Relaxed crystal structures

Ni3Al3Si4 (I4mm), relaxed in r2SCAN:
{"group": "I4mm", "cell": {"a": 7.957, "c": 8.507}, "sites": [["Ni", "2a", 0, 0, 0.345], ["Ni", "2a", 0, 0, 0.6428], ["Ni", "8d", 0.3422, 0, -0.0174], ["Al", "8c", 0.1712, 0.1712, 0.1567], ["Si", "8c", 0.1598, 0.1598, 0.8309], ["Al", "4b", 0, 0.5, 0.2306], ["Si", "8d", 0.251, 0, 0.4864]]}

Cu3Ge3Si5As9 (Pmm2), relaxed in r2SCAN:
{"group": "Pmm2", "cell": {"a": 3.9, "b": 19.432, "c": 5.56}, "sites": [["Cu", "1a", 0, 0, 0], ["Si", "2h", 0.5, 0.0972, 0.483], ["Si", "2g", 0, 0.1995, -0.0171], ["Cu", "2h", 0.5, 0.2944, 0.5041], ["Ge", "2g", 0, 0.3984, -0.0153], ["Ge", "1d", 0.5, 0.5, 0.4836], ["As", "1c", 0.5, 0, 0.2379], ["As", "2g", 0, 0.0978, 0.7429], ["As", "2h", 0.5, 0.1985, 0.2422], ["As", "2g", 0, 0.2962, 0.7355], ["As", "2h", 0.5, 0.3925, 0.2559], ["Si", "1b", 0, 0.5, 0.7341]]}

Cu3Ge3Si5As9 (P2), relaxed in r2SCAN:
{"group": "P2", "cell": {"a": 8.671, "b": 5.588, "c": 8.718, "beta": 89.84}, "sites": [["Cu", "1b", 0, 0.25, 0.5], ["Cu", "2e", 0.1918, 0.233, 0.1044], ["Ge", "2e", 0.3998, 0.2272, 0.6955], ["Si", "2e", 0.0934, 0.7336, 0.8021], ["Si", "2e", 0.2962, 0.7275, 0.4016], ["Ge", "1c", 0.5, 0.7268, 0], ["As", "1a", 0, -0.0134, 0], ["As", "2e", 0.1868, -0.0134, 0.5964], ["As", "2e", 0.3863, -0.0092, 0.2008], ["As", "2e", 0.1, 0.4828, 0.3003], ["As", "2e", 0.2875, 0.4669, 0.9058], ["Si", "1d", 0.5, 0.4863, 0.5]]}
